Relaxed structures: F-43m GaSb(110) on Fm-3m GeTe(100)

2 cells of GaSb(110) on 3 of GeTe(100), with [1-10] along [011]; the film is strained by +3.2% and −2.7% in the plane and −0.6% along its normal. The learned potential PET-MAD placed the film on the substrate, for up to three pairs of terminations. DFT then relaxed up to 6 Å on each side of the interface, with the rest of the substrate held and the rest of the film rigid, and the same atoms of each slab alone.

The interface (22 Ga, 24 Ge, 22 Sb and 24 Te atoms), relaxed in r2SCAN+rVV10:
92
Lattice="4.2036 0 0 0 12.6107 0 0 0 60.48" pbc="T T F"
Te 0.001 4.084 7.529
Te 0.001 8.288 7.529
Te 0.001 12.491 7.529
Ge 2.103 2.268 7.701
Ge 2.103 6.472 7.701
Ge 2.103 10.676 7.701
Ge 4.2 0.091 10.363
Ge 4.2 4.295 10.363
Ge 4.2 8.499 10.363
Te 2.103 2.001 10.483
Te 2.103 6.205 10.483
Te 2.103 10.408 10.483
Te 0 0 13.506
Ge 2.102 2.102 13.506
Te 0 4.204 13.506
Ge 2.102 6.305 13.506
Te 0 8.407 13.506
Ge 2.102 10.509 13.506
Ge 0 0 16.478
Te 2.102 2.102 16.478
Ge 0 4.204 16.478
Te 2.102 6.305 16.478
Ge 0 8.407 16.478
Te 2.102 10.509 16.478
Te 0 0 19.45
Ge 2.102 2.102 19.45
Te 0 4.204 19.45
Ge 2.102 6.305 19.45
Te 0 8.407 19.45
Ge 2.102 10.509 19.45
Ge 0 0 22.423
Te 2.102 2.102 22.423
Ge 0 4.204 22.423
Te 2.102 6.305 22.423
Ge 0 8.407 22.423
Te 2.102 10.509 22.423
Ge 2.099 6.156 25.245
Te 0 4.227 25.334
Ge 2.1 10.313 25.289
Te 0 0.023 25.42
Te 0 8.418 25.352
Ge 2.1 2.014 25.476
Ge 0.001 12.489 28.173
Te 2.103 2.091 28.275
Ge 0.002 3.883 28.442
Te 2.104 10.655 28.403
Ge 0.002 8.197 28.801
Te 2.104 6.339 29.044
Sb 0.003 3.489 31.201
Ga 2.105 10.773 31.212
Sb 0.003 9.243 31.349
Ga 2.105 5.021 31.424
Sb 2.105 0.09 33.114
Ga 0.003 1.7 33.18
Sb 2.104 6.46 33.577
Ga 0.003 7.978 33.62
Sb 0.003 3.17 35.447
Ga 2.104 11.261 35.416
Ga 2.104 4.756 35.562
Sb 0.002 9.681 35.576
Sb 2.104 0.11 37.645
Ga 0.003 1.704 37.645
Sb 2.104 6.415 37.645
Ga 0.003 8.009 37.645
Sb 0.002 3.263 39.792
Ga 2.105 4.856 39.792
Sb 0.002 9.568 39.792
Ga 2.105 11.162 39.792
Sb 2.104 0.11 41.938
Ga 0.003 1.704 41.938
Sb 2.104 6.415 41.938
Ga 0.003 8.009 41.938
Sb 0.002 3.263 44.085
Ga 2.105 4.856 44.085
Sb 0.002 9.568 44.085
Ga 2.105 11.162 44.085
Sb 2.104 0.11 46.231
Ga 0.003 1.704 46.231
Sb 2.104 6.415 46.231
Ga 0.003 8.009 46.231
Sb 0.005 3.24 48.394
Ga 2.107 4.842 48.362
Sb 0.005 9.545 48.394
Ga 2.107 11.148 48.362
Sb 2.105 0.13 50.49
Sb 2.105 6.435 50.49
Ga 0.006 1.736 50.615
Ga 0.006 8.042 50.615
Ga 2.101 4.399 52.131
Ga 2.101 10.704 52.131
Sb 4.203 3.075 52.926
Sb 4.203 9.38 52.926

The strained slab of F-43m GaSb(110) alone (22 Ga and 22 Sb atoms), relaxed in r2SCAN+rVV10:
44
Lattice="4.2036 0 0 0 12.6107 0 0 0 35.84" pbc="T T F"
Sb 4.198 3.063 6.932
Sb 4.197 9.369 6.934
Ga 2.096 4.388 7.725
Ga 2.096 10.695 7.726
Ga 0.002 1.727 9.243
Ga 0.002 8.033 9.244
Sb 2.102 0.122 9.363
Sb 2.102 6.426 9.363
Sb 0 3.235 11.464
Ga 2.103 4.838 11.495
Sb 0 9.541 11.466
Ga 2.103 11.144 11.495
Sb 2.1 0.101 13.627
Ga 4.202 1.695 13.627
Sb 2.1 6.407 13.627
Ga 4.202 8 13.627
Sb 4.202 3.254 15.773
Ga 2.101 4.848 15.773
Sb 4.202 9.559 15.773
Ga 2.101 11.153 15.773
Sb 2.1 0.101 17.92
Ga 4.202 1.695 17.92
Sb 2.1 6.407 17.92
Ga 4.202 8 17.92
Sb 4.202 3.254 20.066
Ga 2.101 4.848 20.066
Sb 4.202 9.559 20.066
Ga 2.101 11.153 20.066
Sb 2.1 0.101 22.213
Ga 4.202 1.695 22.213
Sb 2.1 6.407 22.213
Ga 4.202 8 22.213
Ga 2.103 4.834 24.344
Ga 2.103 11.139 24.344
Sb 0.001 3.231 24.375
Sb 0.001 9.536 24.375
Sb 2.101 0.121 26.472
Sb 2.101 6.426 26.472
Ga 0.002 1.728 26.597
Ga 0.002 8.033 26.597
Ga 2.097 4.391 28.113
Ga 2.097 10.696 28.113
Sb 4.199 3.066 28.908
Sb 4.199 9.371 28.908
